Relaxed structures: I-42d CuInSe2(110) on Pm-3m BaSnO3(110)

1 cell of CuInSe2(110) on 2 of BaSnO3(110), with [1-1-1] along [1-11]; the film is strained by +0.8% and +0.4% in the plane and −0.4% along its normal. The learned potential PET-MAD placed the film on the substrate, for up to three pairs of terminations. DFT then relaxed up to 6 Å on each side of the interface, with the rest of the substrate held and the rest of the film rigid, and the same atoms of each slab alone.

The interface (14 Ba, 11 Cu, 11 In, 42 O, 22 Se and 14 Sn atoms), relaxed in r2SCAN+rVV10:
114
Lattice="4.1233 5.8312 0 -4.1233 5.8312 0 0 0 56" pbc="T T F"
O -2.061 4.471 7.179
O 2.063 4.471 7.179
Ba 0.001 5.684 8.188
Ba 0.001 11.515 8.188
O 0.001 2.621 8.331
O 0.001 8.452 8.331
Sn -2.06 2.974 8.428
Sn 2.063 2.974 8.428
O -2.061 7.136 9.627
O 2.062 7.136 9.627
O -2.065 4.23 10
O 2.058 4.23 10
O -0.001 0.017 11.259
Ba -0.003 2.889 11.309
Sn -2.062 5.826 11.263
O -0.001 5.848 11.259
Sn 2.061 5.826 11.263
Ba -0.002 8.72 11.309
O -2.062 4.373 12.732
O 2.062 4.373 12.732
O -2.062 7.289 12.732
O 2.062 7.289 12.732
Ba 0 0 14.189
Sn -2.062 2.916 14.189
O 0 2.916 14.189
Sn 2.062 2.916 14.189
Ba 0 5.831 14.189
O 0 8.747 14.189
O -2.062 4.373 15.647
O 2.062 4.373 15.647
O -2.062 7.289 15.647
O 2.062 7.289 15.647
O 0 0 17.105
Ba 0 2.916 17.105
Sn -2.062 5.831 17.105
O 0 5.831 17.105
Sn 2.062 5.831 17.105
Ba 0 8.747 17.105
O -2.062 4.373 18.563
O 2.062 4.373 18.563
O -2.062 7.289 18.563
O 2.062 7.289 18.563
Ba 0 0 20.02
Sn -2.062 2.916 20.02
O 0 2.916 20.02
Sn 2.062 2.916 20.02
Ba 0 5.831 20.02
O 0 8.747 20.02
O -2.062 4.373 21.478
O 2.062 4.373 21.478
O -2.062 7.289 21.478
O 2.062 7.289 21.478
Ba -0.009 2.893 22.917
Sn -2.065 5.821 22.942
Sn 2.065 5.83 22.935
O -0.002 5.853 22.922
Ba 0.006 8.752 22.906
O 0.002 0.002 22.966
O -2.018 4.306 24.32
O 2.014 4.317 24.297
O -2.035 7.206 24.487
O 2.035 7.221 24.468
Sn -2.059 2.926 25.829
Sn 2.052 2.948 25.778
Ba 0.008 5.907 25.824
O -0.011 8.783 25.799
O 0.007 2.59 25.869
Ba 0.019 11.529 26.116
O 1.682 4.346 27.138
O -1.692 4.397 27.14
In -0.014 3.376 28.171
Se 2.148 7.305 28.272
Se -2.013 7.393 28.322
Cu 0.119 8.317 28.83
Se -0.203 10.244 30.166
In -2.113 5.753 30.329
Cu 2 5.911 30.27
Se 0.113 4.467 30.519
Se 2.146 7.349 32.201
In -0.066 8.752 32.325
Cu -0.038 2.917 32.358
Se -2.244 7.313 32.447
Se -0.173 4.416 34.237
Cu -2.11 5.864 34.355
In 2.015 5.854 34.355
Se 0.078 10.246 34.475
Se -1.982 7.331 36.272
In -0.047 2.938 36.392
Cu -0.047 8.78 36.393
Se 1.889 7.331 36.51
Se -0.173 10.247 38.31
In -2.108 5.854 38.427
Cu 2.013 5.864 38.428
Se 0.078 4.414 38.548
Se 2.141 7.331 40.345
Cu -0.047 2.948 40.466
In -0.047 8.769 40.464
Se -2.235 7.331 40.583
Se -0.173 4.416 42.382
Cu -2.11 5.864 42.501
In 2.015 5.854 42.5
Se 0.078 10.246 42.621
Se -1.986 7.325 44.404
In -0.022 2.96 44.543
Cu -0.056 8.783 44.561
Se 1.906 7.354 44.654
Se -0.27 10.319 46.425
In -2.168 5.812 46.55
Se 0.093 4.491 46.657
Cu 1.971 6.127 46.746
Cu -0.082 2.544 47.972
In 0.088 8.29 47.977
Se -2.192 7.286 48.681
Se 2.196 7.24 48.836

The strained slab of I-42d CuInSe2(110) alone (11 Cu, 11 In and 22 Se atoms), relaxed in r2SCAN+rVV10:
44
Lattice="4.1233 5.8312 0 -4.1233 5.8312 0 0 0 34.56" pbc="T T F"
Se 1.798 7.194 6.876
Se -2.048 7.253 7.026
In -0.213 2.413 7.719
Cu -0.042 8.327 7.727
Cu 2.042 6.061 8.95
Se -0.205 10.268 9.052
In -2.07 5.77 9.153
Se 0.156 4.436 9.283
Se 2.11 7.302 11.047
Cu -0.055 2.907 11.149
In -0.087 8.736 11.168
Se -2.252 7.273 11.303
Se -0.19 4.367 13.089
Cu -2.127 5.814 13.208
In 1.998 5.804 13.207
Se 0.061 10.196 13.328
Se -1.999 7.282 15.124
In -0.063 2.889 15.244
Cu -0.064 8.73 15.246
Se 1.872 7.281 15.362
Se -0.19 10.198 17.162
In -2.125 5.804 17.28
Cu 1.996 5.814 17.28
Se 0.061 4.365 17.401
Se 2.124 7.282 19.197
Cu -0.064 2.899 19.319
In -0.063 8.72 19.317
Se -2.251 7.281 19.435
Se -0.19 4.367 21.235
Cu -2.127 5.814 21.353
In 1.998 5.804 21.353
Se 0.061 10.196 21.474
Se -2.003 7.275 23.257
In -0.038 2.91 23.395
Cu -0.073 8.733 23.413
Se 1.89 7.305 23.506
Se -0.287 10.27 25.278
In -2.184 5.762 25.402
Se 0.077 4.441 25.509
Cu 1.954 6.077 25.598
Cu -0.099 2.495 26.825
In 0.071 8.241 26.83
Se -2.209 7.237 27.534
Se 2.18 7.19 27.689
